Relaxed structures from a DFT study of Sn on Si's site at the 90° Shockley partial in Si (Fd-3m)

They can include metastable forms and reference structures, such as a clean host or a free molecule. Learned potentials proposed many of the starting structures, and made any amorphous part.

The defect in the dipole's cell (Si575Sn), relaxed in r2SCAN:
576
Lattice="18.8433 -18.9121 -0.0004 21.0148 18.9121 -0.0003 0 0 15.3992" pbc="T T T"
Si 23.082 -12.992 0.045
Si 18.67 -12.201 0.042
Si 25.255 -12.16 0.035
Si 11.93 -9.845 0.035
Si 14.169 -9.047 0.001
Si 9.706 -5.785 0.05
Si 30.717 5.804 0.047
Si 26.254 9.063 0.002
Si 21.785 9.854 -0.001
Si 28.494 9.862 0.036
Si 15.168 12.171 0.041
Si 21.754 12.213 0.043
Si 17.344 13.002 0.046
Si 21.006 -16.151 0.107
Si 16.554 -15.347 0.097
Si 16.455 -12.988 0.051
Si 7.475 -6.652 0.055
Si 9.696 -3.37 0.07
Si 31.771 -2.88 0.136
Si 5.068 -2.746 0.113
Si 35.358 2.76 0.112
Si 8.647 2.895 0.128
Si 30.727 3.39 0.066
Si 4.339 3.568 0.104
Si 32.949 6.668 0.054
Si 23.969 13.002 0.052
Si 17.262 15.355 0.095
Si 23.872 15.361 0.098
Si 19.433 16.165 0.102
Si 37.947 -0.392 0.198
Si 2.481 0.404 0.2
Si 4.738 -0.391 0.265
Si 35.689 0.404 0.265
Si 31.328 -0.6 0.535
Si 9.09 0.617 0.534
Si 29.049 -0.57 1.388
Si 11.36 0.626 1.422
Si 28.56 -2.83 1.625
Si 15.745 -0.397 1.686
Si 22.417 -0.384 1.746
Si 18.007 0.395 1.748
Si 24.68 0.409 1.684
Si 30.754 -6.831 1.835
Si 26.372 -5.925 1.834
Si 26.387 -3.583 1.77
Si 13.148 -3.473 1.823
Si 19.9 -3.54 1.822
Si 15.448 -2.742 1.816
Si 22.135 -2.733 1.809
Si 18.287 2.744 1.81
Si 24.974 2.755 1.814
Si 11.777 2.907 1.782
Si 27.274 3.489 1.82
Si 13.992 3.591 1.799
Si 20.523 3.551 1.822
Si 14.056 5.928 1.839
Si 11.916 9.773 1.844
Si 15.295 -9.836 1.931
Si 21.945 -9.845 1.915
Si 28.521 -9.804 1.86
Si 17.526 -9.054 1.917
Si 24.14 -9.04 1.903
Si 17.56 -6.691 1.874
Si 24.164 -6.694 1.86
Si 13.085 -5.853 1.879
Si 19.793 -5.899 1.863
Si 20.631 5.911 1.864
Si 27.338 5.869 1.878
Si 16.26 6.702 1.862
Si 22.863 6.703 1.874
Si 9.685 6.792 1.856
Si 16.282 9.046 1.905
Si 22.897 9.066 1.918
Si 18.477 9.855 1.917
Si 25.129 9.852 1.931
Si 17.693 -16.141 2.03
Si 19.89 -15.349 2.023
Si 13.091 -13.013 1.985
Si 19.784 -12.993 1.973
Si 15.318 -12.207 1.971
Si 21.982 -12.199 1.963
Si 10.814 -9.022 1.961
Si 10.827 -6.618 1.962
Si 32.916 -5.977 1.974
Si 6.318 -5.884 1.986
Si 32.886 -3.639 2.034
Si 6.245 -3.512 2.025
Si 35.014 -2.756 2.025
Si 8.466 -2.648 2.031
Si 31.958 2.666 2.027
Si 5.436 2.767 2.039
Si 34.18 3.527 2.023
Si 7.566 3.657 2.04
Si 7.506 5.988 1.966
Si 29.596 6.633 1.962
Si 29.609 9.038 1.961
Si 18.442 12.209 1.965
Si 25.106 12.222 1.971
Si 20.639 13.005 1.974
Si 20.536 15.36 2.024
Si 22.733 16.153 2.031
Si 1.409 -0.399 2.118
Si 39.016 0.411 2.118
Si 34.621 -0.412 2.212
Si 5.805 0.421 2.214
Si 8.085 -0.311 2.394
Si 32.34 0.329 2.393
Si 12.374 -0.305 3.416
Si 28.05 0.315 3.416
Si 25.756 -0.392 3.585
Si 14.669 0.403 3.586
Sn 29.643 -3.762 3.705
Si 16.551 -3.539 3.746
Si 23.204 -3.528 3.739
Si 18.812 -2.75 3.742
Si 25.428 -2.734 3.713
Si 12.024 -2.646 3.739
Si 19.084 -0.399 3.678
Si 21.34 0.41 3.678
Si 14.999 2.746 3.715
Si 28.399 2.659 3.737
Si 21.61 2.761 3.742
Si 17.221 3.539 3.739
Si 23.872 3.551 3.745
Si 10.773 3.755 3.733
Si 18.639 -9.841 3.847
Si 25.209 -9.846 3.834
Si 27.402 -9.08 3.788
Si 20.853 -9.048 3.836
Si 27.398 -6.768 3.768
Si 14.198 -6.666 3.808
Si 20.886 -6.689 3.793
Si 29.645 -6.246 3.773
Si 16.453 -5.902 3.793
Si 23.101 -5.885 3.781
Si 17.325 5.896 3.782
Si 23.971 5.914 3.793
Si 10.78 6.06 3.77
Si 13.001 6.732 3.769
Si 19.539 6.701 3.793
Si 26.225 6.682 3.807
Si 13.004 9.051 3.789
Si 19.571 9.059 3.837
Si 15.199 9.832 3.836
Si 21.785 9.853 3.848
Si 16.553 -15.347 3.948
Si 16.455 -12.987 3.901
Si 23.075 -13.001 3.895
Si 18.671 -12.201 3.892
Si 25.247 -12.174 3.885
Si 11.93 -9.846 3.885
Si 14.169 -9.046 3.851
Si 7.475 -6.653 3.904
Si 9.705 -5.786 3.899
Si 9.695 -3.37 3.919
Si 30.73 3.384 3.919
Si 30.718 5.8 3.899
Si 32.949 6.668 3.904
Si 26.254 9.062 3.851
Si 28.494 9.861 3.885
Si 15.172 12.167 3.888
Si 21.754 12.213 3.893
Si 17.344 13.003 3.897
Si 23.968 13.001 3.902
Si 23.871 15.36 3.948
Si 21.002 -16.155 3.956
Si 31.936 -2.804 4.002
Si 5.067 -2.747 3.962
Si 37.944 -0.392 4.05
Si 2.479 0.402 4.05
Si 35.356 2.76 3.962
Si 8.647 2.895 3.978
Si 4.335 3.562 3.954
Si 17.245 15.356 3.956
Si 19.421 16.162 3.958
Si 4.737 -0.392 4.115
Si 35.686 0.403 4.115
Si 31.353 -0.574 4.4
Si 9.09 0.617 4.384
Si 29.067 -0.585 5.291
Si 11.36 0.626 5.271
Si 15.745 -0.397 5.535
Si 24.679 0.408 5.535
Si 22.416 -0.384 5.596
Si 18.007 0.395 5.597
Si 11.777 2.907 5.631
Si 13.992 3.591 5.649
Si 28.519 -9.804 5.712
Si 30.753 -6.829 5.732
Si 17.56 -6.69 5.723
Si 24.167 -6.691 5.712
Si 13.085 -5.853 5.729
Si 19.793 -5.899 5.713
Si 26.375 -5.921 5.69
Si 26.41 -3.578 5.664
Si 13.148 -3.473 5.672
Si 19.899 -3.54 5.67
Si 15.448 -2.742 5.664
Si 22.134 -2.733 5.659
Si 18.287 2.744 5.66
Si 24.975 2.754 5.664
Si 27.275 3.489 5.671
Si 20.523 3.552 5.671
Si 14.055 5.928 5.69
Si 20.631 5.911 5.713
Si 27.338 5.869 5.727
Si 16.26 6.702 5.712
Si 22.863 6.703 5.723
Si 9.685 6.792 5.708
Si 11.914 9.775 5.729
Si 13.093 -13.01 5.835
Si 19.785 -12.993 5.823
Si 15.32 -12.205 5.821
Si 21.982 -12.199 5.813
Si 15.295 -9.835 5.781
Si 21.946 -9.843 5.766
Si 17.527 -9.053 5.767
Si 10.814 -9.022 5.811
Si 24.142 -9.038 5.754
Si 10.827 -6.618 5.812
Si 32.92 -5.983 5.817
Si 6.318 -5.884 5.835
Si 28.588 -2.821 5.765
Si 7.506 5.987 5.817
Si 29.596 6.634 5.811
Si 16.282 9.046 5.756
Si 29.609 9.038 5.811
Si 22.897 9.066 5.767
Si 18.477 9.855 5.767
Si 25.129 9.851 5.78
Si 18.442 12.209 5.816
Si 25.106 12.222 5.82
Si 20.639 13.005 5.824
Si 17.693 -16.141 5.88
Si 19.89 -15.349 5.873
Si 32.897 -3.65 5.921
Si 6.245 -3.512 5.874
Si 35.017 -2.757 5.911
Si 8.466 -2.648 5.881
Si 31.961 2.676 5.888
Si 5.436 2.767 5.889
Si 34.183 3.532 5.875
Si 7.566 3.657 5.891
Si 20.537 15.36 5.875
Si 22.733 16.154 5.881
Si 1.409 -0.399 5.969
Si 39.015 0.411 5.968
Si 34.626 -0.409 6.069
Si 5.804 0.421 6.064
Si 8.085 -0.311 6.243
Si 32.353 0.348 6.26
Si 12.374 -0.305 7.266
Si 28.045 0.344 7.273
Si 25.754 -0.391 7.436
Si 14.669 0.403 7.435
Si 19.083 -0.399 7.527
Si 21.339 0.41 7.527
Si 27.423 -9.052 7.639
Si 20.883 -6.69 7.643
Si 27.424 -6.731 7.62
Si 29.642 -6.053 7.621
Si 16.453 -5.902 7.642
Si 23.097 -5.886 7.632
Si 29.656 -3.745 7.618
Si 16.551 -3.539 7.595
Si 23.184 -3.528 7.597
Si 18.811 -2.75 7.591
Si 25.399 -2.735 7.573
Si 12.024 -2.646 7.588
Si 14.999 2.745 7.565
Si 28.395 2.679 7.598
Si 21.61 2.762 7.591
Si 17.221 3.539 7.588
Si 23.871 3.552 7.594
Si 10.774 3.753 7.583
Si 17.325 5.895 7.632
Si 23.971 5.915 7.642
Si 10.78 6.058 7.622
Si 13.004 6.722 7.626
Si 19.539 6.701 7.642
Si 23.082 -12.992 7.745
Si 18.671 -12.201 7.742
Si 25.255 -12.159 7.735
Si 11.93 -9.845 7.735
Si 18.638 -9.841 7.697
Si 25.225 -9.826 7.684
Si 14.169 -9.046 7.701
Si 20.852 -9.048 7.686
Si 14.198 -6.666 7.658
Si 9.706 -5.785 7.748
Si 26.224 6.682 7.657
Si 13.011 9.037 7.652
Si 19.571 9.059 7.687
Si 26.254 9.062 7.7
Si 15.201 9.832 7.688
Si 21.785 9.854 7.697
Si 28.494 9.862 7.734
Si 15.171 12.168 7.739
Si 21.754 12.214 7.743
Si 17.345 13.002 7.749
Si 21.006 -16.151 7.806
Si 16.555 -15.346 7.798
Si 16.456 -12.987 7.752
Si 7.475 -6.652 7.754
Si 9.695 -3.37 7.769
Si 31.782 -2.879 7.836
Si 5.068 -2.746 7.812
Si 35.359 2.761 7.814
Si 8.647 2.895 7.828
Si 30.727 3.394 7.774
Si 4.339 3.568 7.804
Si 30.718 5.806 7.751
Si 32.95 6.67 7.755
Si 23.969 13.002 7.751
Si 17.265 15.355 7.819
Si 23.872 15.361 7.798
Si 19.436 16.165 7.815
Si 37.949 -0.391 7.902
Si 2.481 0.404 7.899
Si 4.738 -0.391 7.965
Si 35.692 0.406 7.968
Si 31.336 -0.6 8.236
Si 9.09 0.617 8.234
Si 29.063 -0.61 9.116
Si 11.36 0.625 9.121
Si 15.744 -0.399 9.384
Si 22.412 -0.383 9.447
Si 18.006 0.395 9.445
Si 24.675 0.41 9.384
Si 26.369 -5.921 9.538
Si 26.43 -3.582 9.495
Si 13.146 -3.473 9.521
Si 19.891 -3.54 9.524
Si 28.647 -2.893 9.496
Si 15.446 -2.743 9.513
Si 22.123 -2.732 9.515
Si 18.287 2.744 9.509
Si 24.972 2.757 9.514
Si 11.777 2.906 9.482
Si 27.269 3.5 9.526
Si 13.994 3.587 9.501
Si 20.522 3.552 9.52
Si 14.058 5.923 9.544
Si 15.294 -9.837 9.63
Si 21.947 -9.843 9.616
Si 28.521 -9.799 9.561
Si 17.525 -9.054 9.617
Si 24.143 -9.036 9.604
Si 30.739 -6.789 9.557
Si 17.558 -6.691 9.573
Si 24.164 -6.692 9.561
Si 13.084 -5.853 9.578
Si 19.79 -5.899 9.563
Si 20.631 5.911 9.562
Si 27.335 5.877 9.581
Si 16.261 6.701 9.563
Si 22.863 6.705 9.572
Si 9.687 6.796 9.557
Si 16.284 9.046 9.607
Si 22.898 9.067 9.617
Si 11.906 9.805 9.562
Si 18.479 9.854 9.618
Si 25.129 9.854 9.629
Si 17.695 -16.14 9.731
Si 19.892 -15.347 9.723
Si 13.091 -13.013 9.685
Si 19.786 -12.992 9.673
Si 15.318 -12.207 9.671
Si 21.984 -12.197 9.663
Si 10.814 -9.021 9.661
Si 10.827 -6.617 9.662
Si 32.917 -5.98 9.668
Si 6.318 -5.883 9.684
Si 32.862 -3.647 9.747
Si 6.247 -3.511 9.723
Si 34.992 -2.756 9.743
Si 8.467 -2.647 9.73
Si 31.959 2.664 9.732
Si 5.438 2.769 9.739
Si 34.18 3.527 9.725
Si 7.567 3.66 9.74
Si 7.508 5.992 9.666
Si 29.595 6.638 9.663
Si 29.609 9.041 9.661
Si 18.443 12.208 9.667
Si 25.106 12.223 9.669
Si 20.641 13.005 9.675
Si 20.544 15.361 9.73
Si 22.739 16.155 9.733
Si 1.412 -0.398 9.819
Si 39.019 0.413 9.82
Si 34.622 -0.408 9.915
Si 5.806 0.423 9.913
Si 8.086 -0.311 10.093
Si 32.341 0.326 10.097
Si 12.375 -0.307 11.116
Si 28.047 0.323 11.109
Si 25.752 -0.392 11.283
Si 14.67 0.399 11.286
Si 29.653 -3.746 11.427
Si 16.544 -3.54 11.445
Si 23.197 -3.528 11.437
Si 18.801 -2.749 11.441
Si 25.42 -2.737 11.411
Si 12.024 -2.647 11.439
Si 19.079 -0.399 11.377
Si 21.334 0.412 11.376
Si 15.002 2.74 11.415
Si 28.396 2.666 11.436
Si 21.607 2.763 11.441
Si 17.222 3.538 11.439
Si 23.868 3.555 11.444
Si 10.774 3.755 11.432
Si 18.638 -9.841 11.547
Si 25.226 -9.824 11.533
Si 20.853 -9.047 11.535
Si 27.423 -9.049 11.488
Si 14.196 -6.667 11.508
Si 20.883 -6.689 11.492
Si 27.426 -6.728 11.467
Si 29.645 -6.052 11.471
Si 16.451 -5.902 11.493
Si 23.097 -5.885 11.48
Si 17.327 5.895 11.482
Si 23.969 5.918 11.492
Si 10.781 6.06 11.47
Si 13.001 6.735 11.468
Si 19.54 6.7 11.493
Si 26.221 6.692 11.506
Si 13.003 9.057 11.489
Si 19.573 9.058 11.537
Si 15.199 9.835 11.536
Si 21.787 9.853 11.548
Si 16.555 -15.347 11.647
Si 16.456 -12.987 11.601
Si 23.083 -12.991 11.594
Si 18.671 -12.201 11.591
Si 25.256 -12.158 11.585
Si 11.929 -9.846 11.585
Si 14.168 -9.047 11.551
Si 7.475 -6.65 11.604
Si 9.706 -5.785 11.599
Si 9.696 -3.369 11.619
Si 30.727 3.386 11.619
Si 30.717 5.802 11.598
Si 32.948 6.668 11.604
Si 26.253 9.069 11.55
Si 28.493 9.864 11.585
Si 15.169 12.17 11.588
Si 21.755 12.213 11.593
Si 17.342 13.003 11.597
Si 23.97 13.001 11.601
Si 23.878 15.361 11.648
Si 21.007 -16.15 11.656
Si 31.779 -2.883 11.684
Si 5.072 -2.745 11.662
Si 2.483 0.405 11.75
Si 35.358 2.76 11.662
Si 8.647 2.896 11.678
Si 4.34 3.569 11.654
Si 17.245 15.356 11.657
Si 19.422 16.164 11.659
Si 4.74 -0.39 11.815
Si 37.946 -0.391 11.75
Si 35.688 0.405 11.816
Si 31.334 -0.604 12.085
Si 9.09 0.618 12.083
Si 29.061 -0.608 12.963
Si 11.36 0.626 12.971
Si 15.745 -0.399 13.237
Si 24.673 0.412 13.23
Si 26.429 -3.583 13.343
Si 28.645 -2.894 13.305
Si 22.119 -2.732 13.35
Si 22.41 -0.383 13.293
Si 18.006 0.395 13.298
Si 11.777 2.906 13.33
Si 13.994 3.586 13.345
Si 28.521 -9.8 13.41
Si 30.739 -6.79 13.409
Si 17.558 -6.692 13.423
Si 24.163 -6.692 13.409
Si 13.085 -5.853 13.429
Si 19.79 -5.9 13.412
Si 26.369 -5.922 13.385
Si 13.147 -3.473 13.373
Si 19.888 -3.54 13.366
Si 15.447 -2.743 13.366
Si 18.287 2.744 13.36
Si 24.971 2.758 13.361
Si 27.268 3.504 13.362
Si 20.522 3.552 13.372
Si 14.059 5.922 13.383
Si 20.631 5.911 13.414
Si 27.334 5.879 13.423
Si 16.261 6.702 13.411
Si 22.863 6.704 13.424
Si 9.687 6.796 13.406
Si 11.906 9.804 13.411
Si 13.091 -13.014 13.534
Si 19.786 -12.992 13.522
Si 15.318 -12.207 13.52
Si 21.983 -12.197 13.513
Si 15.293 -9.837 13.48
Si 21.947 -9.843 13.465
Si 17.525 -9.054 13.466
Si 10.814 -9.022 13.511
Si 24.143 -9.037 13.453
Si 10.827 -6.618 13.512
Si 32.916 -5.979 13.52
Si 6.318 -5.883 13.535
Si 7.508 5.991 13.516
Si 29.595 6.637 13.51
Si 16.283 9.047 13.455
Si 29.609 9.04 13.51
Si 22.898 9.067 13.468
Si 18.479 9.854 13.466
Si 25.129 9.853 13.481
Si 18.443 12.208 13.514
Si 25.106 12.223 13.521
Si 20.64 13.005 13.523
Si 17.695 -16.14 13.58
Si 19.892 -15.348 13.573
Si 32.858 -3.646 13.599
Si 6.247 -3.511 13.575
Si 34.989 -2.756 13.591
Si 8.467 -2.647 13.581
Si 31.958 2.663 13.58
Si 5.438 2.769 13.589
Si 34.18 3.526 13.573
Si 7.567 3.66 13.59
Si 20.543 15.361 13.571
Si 22.738 16.155 13.578
Si 1.412 -0.398 13.667
Si 39.018 0.412 13.667
Si 34.621 -0.409 13.765
Si 5.806 0.423 13.764
Si 8.086 -0.311 13.943
Si 32.339 0.325 13.945
Si 28.036 0.352 14.939
Si 12.374 -0.306 14.966
Si 25.748 -0.389 15.128
Si 14.669 0.403 15.136
Si 29.651 -3.747 15.235
Si 25.39 -2.734 15.242
Si 19.083 -0.399 15.228
Si 21.339 0.41 15.227
Si 27.422 -9.053 15.337
Si 20.883 -6.69 15.341
Si 27.423 -6.733 15.313
Si 29.64 -6.054 15.321
Si 16.452 -5.902 15.343
Si 23.096 -5.886 15.329
Si 16.551 -3.54 15.297
Si 23.177 -3.528 15.274
Si 18.812 -2.75 15.292
Si 12.024 -2.646 15.29
Si 14.999 2.745 15.265
Si 28.392 2.683 15.275
Si 21.61 2.762 15.292
Si 17.221 3.539 15.289
Si 23.871 3.552 15.295
Si 10.774 3.753 15.281
Si 17.325 5.895 15.332
Si 23.97 5.915 15.343
Si 10.781 6.058 15.318
Si 13.004 6.721 15.311
Si 19.539 6.701 15.343
Si 13.012 9.035 15.324
Si 18.637 -9.841 15.396
Si 25.225 -9.826 15.383
Si 20.851 -9.049 15.384
Si 14.198 -6.666 15.358
Si 26.224 6.683 15.358
Si 19.571 9.059 15.386
Si 15.2 9.835 15.385
